Relaxed structures from a DFT study of these cases:
- perovskite SrTiO3 with 4 Hf for Ti in 8 formula units; one quasi-random cell, stress-free
- perovskite SrHfO3; stress-free

They can include metastable forms, forms that only their symmetry keeps from distorting, and reference structures, such as a clean host or a free molecule. Many lattices were held, and may come from another functional. Learned potentials proposed many of the starting structures, and made any amorphous part.

A crystal, started in the perovskite structure (4 Hf, 24 O, 8 Sr and 4 Ti atoms), loosely relaxed in PBEsol with the lattice free:
40
Lattice="8.0011 0.008 -0.001 0.008 8.0008 0.0018 -0.001 0.0017 7.9278" pbc="T T T"
O 6.103 3.957 1.549
O 3.994 5.954 1.494
O 2.103 0.087 1.757
O 0.046 1.933 1.777
Ti 1.885 2.022 1.949
Ti 5.879 2.046 1.906
Hf 1.996 6.032 1.895
Hf 5.99 6.038 1.899
O 4.018 2.124 1.996
O 1.936 3.958 1.989
O 5.9 0.093 2.245
O 8.005 6.112 2.284
O 1.898 1.897 3.847
O 6.136 2.354 3.816
Sr 3.884 0.135 3.88
Sr 7.966 0.14 3.883
Sr 3.845 3.959 3.902
Sr 7.993 4.061 3.879
O 5.679 5.598 3.877
O 2.354 6.093 3.932
O 5.871 0.021 5.455
O 0.056 6.074 5.51
O 3.921 2.085 5.727
O 1.898 3.961 5.735
Hf 5.98 2.02 5.864
Ti 1.973 2.119 5.912
Hf 5.975 6.023 5.862
Ti 1.978 6.131 5.863
O 0.051 1.889 5.955
O 2.068 7.99 5.958
O 3.921 5.93 6.202
O 6.09 4.01 6.253
Sr 3.94 0.046 7.842
O 2.096 2.119 7.811
Sr 0.037 3.962 7.85
O 1.639 5.916 7.778
O 6.344 6.406 7.84
Sr 0.092 0.114 7.854
O 5.889 1.675 7.898
Sr 3.943 3.958 7.859

A crystal, started in the perovskite structure (HfSr2TiO6), relaxed in PBEsol with the lattice free:
{"group": "Cc", "cell": {"a": 11.293, "b": 11.319, "c": 7.946, "beta": 90.11}, "sites": [["Hf", "4a", 0.2488, 0.0015, 0.2511], ["Hf", "4a", 0.4989, 0.2511, 0.2523], ["O", "4a", 0.02, 0.2262, 0.0103], ["O", "4a", 0.1108, 0.1193, 0.2926], ["O", "4a", 0.121, 0.3865, 0.7617], ["O", "4a", 0.1343, 0.134, 0.7041], ["O", "4a", 0.1391, 0.3688, 0.2487], ["O", "4a", 0.2516, 0.4949, 0.5051], ["O", "4a", 0.2535, 0.0448, 0.0015], ["O", "4a", 0.3658, 0.3616, 0.756], ["O", "4a", 0.3661, 0.1356, 0.3024], ["O", "4a", 0.3829, 0.3916, 0.2485], ["O", "4a", 0.3931, 0.1154, 0.7141], ["O", "4a", 0.4834, 0.2263, 0.9955], ["Sr", "4a", 0.2442, 0.26, 0.4987], ["Sr", "4a", 0.247, 0.2624, 0.9986], ["Sr", "4a", 0.4918, 0.4998, 0.5062], ["Sr", "4a", 0.4999, 0.0024, 0.9895], ["Ti", "4a", 0.2433, 0.4945, 0.2431], ["Ti", "4a", 0.491, 0.2549, 0.7503]]}

A crystal, started in the perovskite structure (HfSr2TiO6), relaxed in r2SCAN+rVV10 with the lattice free:
{"group": "Cc", "cell": {"a": 11.311, "b": 11.345, "c": 7.937, "beta": 90.08}, "sites": [["Hf", "4a", 0.249, 0.0009, 0.251], ["Hf", "4a", 0.4994, 0.2508, 0.2521], ["O", "4a", 0.0181, 0.2251, 0.0098], ["O", "4a", 0.1162, 0.125, 0.2935], ["O", "4a", 0.1262, 0.3812, 0.7638], ["O", "4a", 0.1281, 0.1282, 0.7032], ["O", "4a", 0.1329, 0.3744, 0.2443], ["O", "4a", 0.2511, 0.4916, 0.5046], ["O", "4a", 0.252, 0.0444, 0.0011], ["O", "4a", 0.3713, 0.1301, 0.3002], ["O", "4a", 0.3714, 0.3677, 0.7609], ["O", "4a", 0.3768, 0.3853, 0.2443], ["O", "4a", 0.3858, 0.1222, 0.7109], ["O", "4a", 0.4846, 0.224, 0.9951], ["Sr", "4a", 0.0019, 0.4998, 0.4954], ["Sr", "4a", 0.246, 0.2582, 0.5], ["Sr", "4a", 0.248, 0.2622, 0.0011], ["Sr", "4a", 0.4917, 0.4994, 0.0027], ["Ti", "4a", 0.2436, 0.4951, 0.245], ["Ti", "4a", 0.4922, 0.2553, 0.7514]]}

A crystal, started in the perovskite structure (HfSr2TiO6), relaxed in LDA with the lattice free:
{"group": "Cc", "cell": {"a": 11.188, "b": 11.229, "c": 7.855, "beta": 90.18}, "sites": [["Hf", "4a", 0.2489, 0.0012, 0.2511], ["Hf", "4a", 0.4991, 0.2511, 0.2524], ["O", "4a", 0.0207, 0.2229, 0.0102], ["O", "4a", 0.1134, 0.1221, 0.2965], ["O", "4a", 0.1235, 0.3838, 0.7638], ["O", "4a", 0.1307, 0.1304, 0.6986], ["O", "4a", 0.1351, 0.3708, 0.2455], ["O", "4a", 0.2509, 0.4923, 0.5036], ["O", "4a", 0.2542, 0.0481, 0.0012], ["O", "4a", 0.368, 0.3656, 0.7591], ["O", "4a", 0.3688, 0.133, 0.3059], ["O", "4a", 0.3794, 0.3885, 0.2447], ["O", "4a", 0.3895, 0.1191, 0.709], ["O", "4a", 0.4827, 0.2234, 0.9949], ["Sr", "4a", 0.0012, 0.4986, 0.4923], ["Sr", "4a", 0.2451, 0.2593, 0.4997], ["Sr", "4a", 0.248, 0.2641, 0.0005], ["Sr", "4a", 0.4909, 0.4994, 0.0045], ["Ti", "4a", 0.2438, 0.4954, 0.2461], ["Ti", "4a", 0.4925, 0.2546, 0.7508]]}
